Relaxed structures: P4/mmm BaNb4O6(001) on P63/mmc Ru(10-10)

2 cells of BaNb4O6(001) on 3 of Ru(10-10), with [100] along [0001]; the film is strained by +2.1% and −3.2% in the plane and +0.6% along its normal. The learned potential PET-MAD placed the film on the substrate, for up to three pairs of terminations. DFT then relaxed up to 6 Å on each side of the interface, with the rest of the substrate held and the rest of the film rigid, and the same atoms of each slab alone.

The interface (4 Ba, 16 Nb, 24 O and 30 Ru atoms), relaxed in r2SCAN+rVV10:
74
Lattice="0 4.2669 0 -8.0975 0 0 0 0 40.32" pbc="T T F"
Ru -8.097 3.196 6.915
Ru -5.397 3.196 6.915
Ru -2.698 3.196 6.915
Ru -6.746 1.063 7.577
Ru -4.047 1.063 7.577
Ru -1.348 1.063 7.577
Ru -6.749 3.199 9.1
Ru -4.05 3.199 9.1
Ru -1.35 3.199 9.1
Ru -5.399 1.065 9.87
Ru -2.699 1.065 9.87
Ru 0 1.065 9.87
Ru -5.399 3.2 11.454
Ru -2.7 3.2 11.454
Ru -0.001 3.2 11.454
Ru -6.747 1.066 12.217
Ru -4.049 1.066 12.2
Ru -1.351 1.066 12.217
Ru -4.05 3.199 13.749
Ru -6.758 3.199 13.791
Ru -1.341 3.199 13.792
Ru -5.408 1.065 14.574
Ru -2.691 1.065 14.574
Ru -0.001 1.065 14.609
Ru -5.376 3.199 16.046
Ru -2.723 3.199 16.047
Ru -0.001 3.197 16.109
Ru -4.05 1.065 16.818
Ru -6.729 1.065 16.857
Ru -1.369 1.065 16.857
Nb -6.086 3.188 18.564
Nb -2.002 3.188 18.565
O -6.147 1.054 18.961
O -1.941 1.054 18.962
O -8.092 3.188 19.118
O -4.044 3.185 19.051
O -8.093 1.053 21.032
O -4.044 1.052 20.964
Nb -6.071 1.053 21.084
Nb -2.017 1.052 21.084
Nb -8.093 3.186 21.092
Nb -4.044 3.186 21.052
Nb -6.066 3.186 23.083
Nb -2.023 3.186 23.084
O -6.062 1.052 23.185
O -2.026 1.052 23.185
O -8.093 3.186 23.233
O -4.044 3.185 23.205
Ba -8.093 1.052 25.201
Ba -4.044 1.052 25.201
O -6.068 3.186 25.201
O -2.019 3.186 25.201
O -6.067 1.052 27.213
O -2.019 1.052 27.213
O -8.093 3.185 27.199
O -4.045 3.185 27.199
Nb -6.069 3.186 27.291
Nb -2.02 3.186 27.291
O -8.094 1.05 29.342
Nb -6.068 1.046 29.316
O -4.045 1.05 29.342
Nb -2.019 1.046 29.316
Nb -8.09 3.184 29.318
Nb -4.041 3.184 29.318
Nb -6.069 3.188 31.366
Nb -2.02 3.188 31.366
O -6.068 1.052 31.451
O -2.02 1.052 31.451
O -8.093 3.186 31.459
O -4.044 3.186 31.459
Ba -8.091 1.054 33.317
Ba -4.042 1.054 33.317
O -6.073 3.189 33.417
O -2.025 3.189 33.417

The strained slab of P4/mmm BaNb4O6(001) alone (4 Ba, 16 Nb and 24 O atoms), relaxed in r2SCAN+rVV10:
44
Lattice="0 4.2669 0 -8.0975 0 0 0 0 28" pbc="T T F"
O -6.069 1.042 6.821
O -2.019 1.042 6.821
O -8.093 3.175 6.793
O -4.044 3.175 6.794
Nb -6.068 3.177 6.9
Nb -2.02 3.176 6.9
O -8.093 1.042 8.928
Nb -6.068 1.042 8.863
O -4.044 1.042 8.928
Nb -2.02 1.042 8.863
Nb -8.093 3.176 8.864
Nb -4.044 3.176 8.864
Nb -6.069 3.176 10.936
Nb -2.02 3.176 10.936
O -6.068 1.042 11.008
O -2.02 1.042 11.008
O -8.093 3.175 10.998
O -4.044 3.175 10.998
Ba -8.093 1.042 13.008
Ba -4.045 1.042 13.008
O -6.069 3.176 13.008
O -2.02 3.176 13.008
O -6.068 1.043 15.021
O -2.019 1.043 15.021
O -8.094 3.175 15.007
O -4.045 3.175 15.007
Nb -6.069 3.176 15.099
Nb -2.021 3.176 15.099
O -8.094 1.04 17.15
Nb -6.068 1.037 17.123
O -4.045 1.04 17.15
Nb -2.019 1.037 17.123
Nb -8.09 3.175 17.126
Nb -4.042 3.175 17.126
Nb -6.069 3.178 19.174
Nb -2.02 3.178 19.174
O -6.069 1.043 19.259
O -2.02 1.043 19.259
O -8.094 3.177 19.267
O -4.045 3.177 19.267
Ba -8.091 1.044 21.125
Ba -4.042 1.044 21.125
O -6.074 3.179 21.225
O -2.025 3.179 21.225

The interface (4 Ba, 16 Nb, 24 O and 30 Ru atoms), relaxed in r2SCAN+rVV10:
74
Lattice="0 4.2669 0 -8.0975 0 0 0 0 40.32" pbc="T T F"
Ru -8.097 3.196 6.848
Ru -5.397 3.196 6.848
Ru -2.698 3.196 6.848
Ru -6.746 1.063 7.51
Ru -4.047 1.063 7.51
Ru -1.348 1.063 7.51
Ru -6.749 3.199 9.034
Ru -4.05 3.199 9.034
Ru -1.35 3.199 9.034
Ru -5.399 1.065 9.803
Ru -2.699 1.065 9.803
Ru 0 1.065 9.803
Ru -5.399 3.2 11.388
Ru -2.7 3.2 11.388
Ru -0.001 3.2 11.388
Ru -6.748 1.066 12.136
Ru -4.046 1.066 12.144
Ru -1.354 1.066 12.144
Ru -6.749 3.199 13.712
Ru -4.031 3.199 13.714
Ru -1.369 3.199 13.713
Ru -5.381 1.066 14.483
Ru -0.02 1.066 14.483
Ru -2.7 1.066 14.553
Ru -5.37 3.199 15.99
Ru -2.7 3.199 15.997
Ru -0.031 3.199 15.989
Ru -6.749 1.065 16.626
Ru -4.142 1.065 16.86
Ru -1.261 1.065 16.862
O -4.64 1.064 18.973
O -0.781 1.064 18.973
Ba -6.76 3.197 19.098
Ba -2.711 3.197 19.155
O -6.76 1.063 20.991
Nb -4.731 1.063 21.037
O -2.711 1.064 21.033
Nb -0.691 1.063 21.037
O -4.74 3.197 21.017
O -0.682 3.197 21.017
Nb -6.76 1.062 23.12
Nb -2.711 1.062 23.126
O -6.76 3.196 23.11
Nb -4.736 3.195 23.121
O -2.711 3.196 23.111
Nb -0.686 3.195 23.121
Nb -4.735 1.063 25.149
Nb -0.687 1.063 25.149
O -6.759 1.063 25.241
O -2.71 1.063 25.241
O -4.738 3.198 25.225
O -0.69 3.198 25.225
O -4.735 1.063 27.238
O -0.687 1.063 27.238
Ba -6.76 3.196 27.238
Ba -2.711 3.196 27.238
O -6.759 1.056 29.228
O -2.711 1.056 29.228
O -4.734 3.195 29.231
O -0.685 3.195 29.231
Nb -4.734 1.063 29.296
Nb -0.686 1.063 29.296
O -6.758 3.193 31.282
O -2.709 3.193 31.282
Nb -6.758 1.06 31.383
Nb -2.709 1.06 31.383
Nb -4.733 3.181 31.397
Nb -0.684 3.181 31.397
Nb -4.731 1.07 33.333
Nb -0.683 1.07 33.333
O -4.736 3.193 33.434
O -0.687 3.193 33.434
O -6.758 1.058 33.473
O -2.71 1.058 33.473

The strained slab of P4/mmm BaNb4O6(001) alone (4 Ba, 16 Nb and 24 O atoms), relaxed in r2SCAN+rVV10:
44
Lattice="0 4.2669 0 -8.0975 0 0 0 0 28" pbc="T T F"
O -4.739 1.061 6.772
O -0.691 1.061 6.772
Ba -6.763 3.193 6.905
Ba -2.715 3.193 6.905
O -4.739 3.193 8.747
O -0.69 3.193 8.747
O -6.763 1.06 8.754
Nb -4.739 1.06 8.815
O -2.715 1.06 8.754
Nb -0.69 1.06 8.815
Nb -6.763 1.06 10.882
Nb -2.715 1.06 10.882
O -6.764 3.193 10.858
Nb -4.739 3.193 10.881
O -2.715 3.193 10.858
Nb -0.69 3.193 10.881
Nb -4.739 1.06 12.902
Nb -0.69 1.06 12.902
O -6.762 1.059 12.994
O -2.713 1.059 12.994
O -4.742 3.194 12.978
O -0.693 3.194 12.978
O -4.739 1.059 14.991
O -0.69 1.059 14.991
Ba -6.763 3.193 14.991
Ba -2.715 3.193 14.991
O -6.763 1.053 16.982
Nb -4.738 1.06 17.049
O -2.714 1.053 16.982
Nb -0.689 1.06 17.049
O -4.738 3.192 16.984
O -0.689 3.192 16.984
O -6.761 3.189 19.035
O -2.713 3.189 19.035
Nb -6.762 1.056 19.136
Nb -2.713 1.056 19.136
Nb -4.736 3.177 19.15
Nb -0.687 3.177 19.15
Nb -4.735 1.066 21.086
Nb -0.686 1.066 21.086
O -6.762 1.054 21.226
O -2.713 1.054 21.226
O -4.739 3.189 21.187
O -0.69 3.189 21.187
